Relaxed crystal structures

ZrGeTe (P4/nmm), relaxed in r2SCAN:
{"group": "P4/nmm", "origin": 2, "cell": {"a": 3.764, "c": 10.11}, "sites": [["Zr", "2c", 0.25, 0.25, 0.2137], ["Ge", "2a", 0.75, 0.25, 0], ["Te", "2c", 0.25, 0.25, 0.6562]]}

Pb2Zr4N3 (P-3m1), relaxed in r2SCAN:
{"group": "P-3m1", "cell": {"a": 3.295, "c": 16.797}, "sites": [["N", "1a", 0, 0, 0], ["Zr", "2d", "1/3", "2/3", 0.0799], ["N", "2d", "2/3", "1/3", 0.1553], ["Zr", "2c", 0, 0, 0.229], ["Pb", "2d", "1/3", "2/3", 0.3888]]}

Tl2Zr4N3 (P-3m1), relaxed in r2SCAN:
{"group": "P-3m1", "cell": {"a": 3.288, "c": 15.56}, "sites": [["N", "1a", 0, 0, 0], ["Zr", "2d", "1/3", "2/3", 0.0869], ["N", "2d", "2/3", "1/3", 0.1682], ["Zr", "2c", 0, 0, 0.2481], ["Tl", "2d", "1/3", "2/3", 0.4122]]}

Tl2Zr6N5 (P-3m1), relaxed in r2SCAN:
{"group": "P-3m1", "cell": {"a": 3.253, "c": 21.175}, "sites": [["N", "1a", 0, 0, 0], ["Zr", "2d", "1/3", "2/3", 0.0598], ["N", "2d", "2/3", "1/3", 0.1292], ["Zr", "2d", "1/3", "2/3", 0.1971], ["N", "2c", 0, 0, 0.2558], ["Zr", "2d", "2/3", "1/3", 0.3169], ["Tl", "2d", "1/3", "2/3", 0.4369]]}

Tl2Zr6N5 (R-3m), relaxed in r2SCAN:
{"group": "R-3m", "cell": {"a": 3.252, "c": 62.885}, "sites": [["N", "3a", 0, 0, 0], ["Zr", "6c", 0, 0, 0.6877], ["N", "6c", 0, 0, 0.3748], ["Zr", "6c", 0, 0, 0.064], ["N", "6c", 0, 0, 0.4192], ["Zr", "6c", 0, 0, 0.7722], ["Tl", "6c", 0, 0, 0.1455]]}

Tl2Sc4Zr6N9 (P-3m1), relaxed in r2SCAN:
{"group": "P-3m1", "cell": {"a": 3.238, "c": 31.277}, "sites": [["N", "1a", 0, 0, 0], ["Zr", "2d", "1/3", "2/3", 0.0422], ["N", "2d", "2/3", "1/3", 0.0842], ["Sc", "2c", 0, 0, 0.1255], ["N", "2d", "1/3", "2/3", 0.1678], ["Zr", "2d", "2/3", "1/3", 0.2094], ["N", "2c", 0, 0, 0.2501], ["Sc", "2d", "1/3", "2/3", 0.2936], ["N", "2d", "2/3", "1/3", 0.3339], ["Zr", "2c", 0, 0, 0.3738], ["Tl", "2d", "1/3", "2/3", 0.4558]]}

Tl2Zr4N3 (R-3m), relaxed in r2SCAN:
{"group": "R-3m", "cell": {"a": 3.284, "c": 46.886}, "sites": [["N", "3a", 0, 0, 0], ["Zr", "6c", 0, 0, 0.3622], ["N", "6c", 0, 0, 0.7226], ["Zr", "6c", 0, 0, 0.0826], ["Tl", "6c", 0, 0, 0.4691]]}

Pb2Zr9N8 (P-3m1), relaxed in r2SCAN:
{"group": "P-3m1", "cell": {"a": 3.263, "c": 30.203}, "sites": [["Zr", "1a", 0, 0, 0], ["N", "2d", "1/3", "2/3", 0.0435], ["Zr", "2d", "2/3", "1/3", 0.0877], ["N", "2c", 0, 0, 0.131], ["Zr", "2d", "1/3", "2/3", 0.1738], ["N", "2d", "2/3", "1/3", 0.2184], ["Zr", "2c", 0, 0, 0.2628], ["N", "2d", "1/3", "2/3", 0.3053], ["Zr", "2d", "2/3", "1/3", 0.3472], ["Pb", "2c", 0, 0, 0.4362]]}

Hg2Zr4N3 (R-3m), relaxed in PBEsol:
{"group": "R-3m", "cell": {"a": 3.246, "c": 45.614}, "sites": [["N", "3a", 0, 0, 0], ["Zr", "6c", 0, 0, 0.3626], ["N", "6c", 0, 0, 0.7241], ["Zr", "6c", 0, 0, 0.0838], ["Hg", "6c", 0, 0, 0.4695]]}

Hg2Zr8N7 (P-3m1), relaxed in r2SCAN:
{"group": "P-3m1", "cell": {"a": 3.261, "c": 25.496}, "sites": [["N", "1a", 0, 0, 0], ["Zr", "2d", "1/3", "2/3", 0.0524], ["N", "2d", "2/3", "1/3", 0.1034], ["Zr", "2c", 0, 0, 0.154], ["N", "2d", "1/3", "2/3", 0.2066], ["Zr", "2d", "2/3", "1/3", 0.2596], ["N", "2c", 0, 0, 0.3101], ["Zr", "2d", "1/3", "2/3", 0.3587], ["Hg", "2d", "2/3", "1/3", 0.4525]]}

Hg4Zr8N7 (P-3m1), relaxed in r2SCAN:
{"group": "P-3m1", "cell": {"a": 3.266, "c": 30.335}, "sites": [["N", "1a", 0, 0, 0], ["Zr", "2d", "1/3", "2/3", 0.044], ["N", "2d", "2/3", "1/3", 0.0868], ["Zr", "2c", 0, 0, 0.1292], ["N", "2d", "1/3", "2/3", 0.1734], ["Zr", "2d", "2/3", "1/3", 0.2179], ["N", "2c", 0, 0, 0.2603], ["Zr", "2d", "1/3", "2/3", 0.3011], ["Hg", "2d", "2/3", "1/3", 0.38], ["Hg", "2d", "1/3", "2/3", 0.4601]]}

Hg4Zr12N11 (P-3m1), relaxed in r2SCAN:
{"group": "P-3m1", "cell": {"a": 3.26, "c": 41.217}, "sites": [["N", "1a", 0, 0, 0], ["Zr", "2d", "1/3", "2/3", 0.0322], ["N", "2d", "2/3", "1/3", 0.064], ["Zr", "2c", 0, 0, 0.0957], ["N", "2d", "1/3", "2/3", 0.1278], ["Zr", "2d", "2/3", "1/3", 0.1602], ["N", "2c", 0, 0, 0.1919], ["Zr", "2d", "1/3", "2/3", 0.2233], ["N", "2d", "2/3", "1/3", 0.2557], ["Zr", "2c", 0, 0, 0.2885], ["N", "2d", "1/3", "2/3", 0.32], ["Zr", "2d", "2/3", "1/3", 0.3498], ["Hg", "2c", 0, 0, 0.4078], ["Hg", "2d", "1/3", "2/3", 0.469]]}

Hg4Zr11N10 (P-3m1), relaxed in PBEsol:
{"group": "P-3m1", "cell": {"a": 3.23, "c": 37.966}, "sites": [["Zr", "1a", 0, 0, 0], ["N", "2d", "1/3", "2/3", 0.0345], ["Zr", "2d", "2/3", "1/3", 0.069], ["N", "2c", 0, 0, 0.1035], ["Zr", "2d", "1/3", "2/3", 0.1383], ["N", "2d", "2/3", "1/3", 0.1727], ["Zr", "2c", 0, 0, 0.2067], ["N", "2d", "1/3", "2/3", 0.2416], ["Zr", "2d", "2/3", "1/3", 0.2769], ["N", "2c", 0, 0, 0.3111], ["Zr", "2d", "1/3", "2/3", 0.3432], ["Hg", "2d", "2/3", "1/3", 0.4058], ["Hg", "2d", "1/3", "2/3", 0.4687]]}

Hg4Zr11N10 (P-3m1), relaxed in r2SCAN:
{"group": "P-3m1", "cell": {"a": 3.257, "c": 38.385}, "sites": [["Zr", "1a", 0, 0, 0], ["N", "2d", "1/3", "2/3", 0.0344], ["Zr", "2d", "2/3", "1/3", 0.0687], ["N", "2c", 0, 0, 0.1031], ["Zr", "2d", "1/3", "2/3", 0.1378], ["N", "2d", "2/3", "1/3", 0.172], ["Zr", "2c", 0, 0, 0.2057], ["N", "2d", "1/3", "2/3", 0.2407], ["Zr", "2d", "2/3", "1/3", 0.2759], ["N", "2c", 0, 0, 0.3095], ["Zr", "2d", "1/3", "2/3", 0.342], ["Hg", "2d", "2/3", "1/3", 0.4045], ["Hg", "2d", "1/3", "2/3", 0.4682]]}

Hg4Zr11N10 (R-3m), relaxed in r2SCAN:
{"group": "R-3m", "cell": {"a": 3.258, "c": 115.197}, "sites": [["Zr", "3a", 0, 0, 0], ["N", "6c", 0, 0, 0.6781], ["Zr", "6c", 0, 0, 0.3562], ["N", "6c", 0, 0, 0.0344], ["Zr", "6c", 0, 0, 0.7126], ["N", "6c", 0, 0, 0.3906], ["Zr", "6c", 0, 0, 0.0686], ["N", "6c", 0, 0, 0.7468], ["Zr", "6c", 0, 0, 0.4252], ["N", "6c", 0, 0, 0.1031], ["Zr", "6c", 0, 0, 0.7806], ["Hg", "6c", 0, 0, 0.4681], ["Hg", "6c", 0, 0, 0.8228]]}

Hg4Zr11N10 (C2/m), relaxed in r2SCAN:
{"group": "C2/m", "cell": {"a": 5.647, "b": 3.255, "c": 38.541, "beta": 90.17}, "sites": [["Hg", "4i", 0.2315, 0, 0.4674], ["Hg", "4i", 0.3176, 0, 0.5974], ["Zr", "2a", 0, 0, 0], ["Zr", "4i", 0.0024, 0, 0.2049], ["Zr", "4i", 0.3298, 0, 0.7253], ["Zr", "4i", 0.3326, 0, 0.9317], ["Zr", "4i", 0.3349, 0, 0.1372], ["Zr", "4i", 0.3371, 0, 0.3404], ["N", "4i", 0.0011, 0, 0.1026], ["N", "4i", 0.0038, 0, 0.3082], ["N", "4i", 0.3313, 0, 0.8287], ["N", "4i", 0.3338, 0, 0.0343], ["N", "4i", 0.3361, 0, 0.2396]]}

Hg4Zr11N10 (P-3m1), relaxed in r2SCAN:
{"group": "P-3m1", "cell": {"a": 3.258, "c": 39.248}, "sites": [["Zr", "1a", 0, 0, 0], ["N", "2d", "1/3", "2/3", 0.0336], ["Zr", "2d", "2/3", "1/3", 0.0671], ["N", "2c", 0, 0, 0.1008], ["Zr", "2d", "1/3", "2/3", 0.1347], ["N", "2d", "2/3", "1/3", 0.1681], ["Zr", "2c", 0, 0, 0.2012], ["N", "2d", "1/3", "2/3", 0.2351], ["Zr", "2d", "2/3", "1/3", 0.2696], ["N", "2c", 0, 0, 0.3027], ["Zr", "2d", "1/3", "2/3", 0.334], ["Hg", "2d", "2/3", "1/3", 0.3948], ["Hg", "2d", "2/3", "1/3", 0.4667]]}
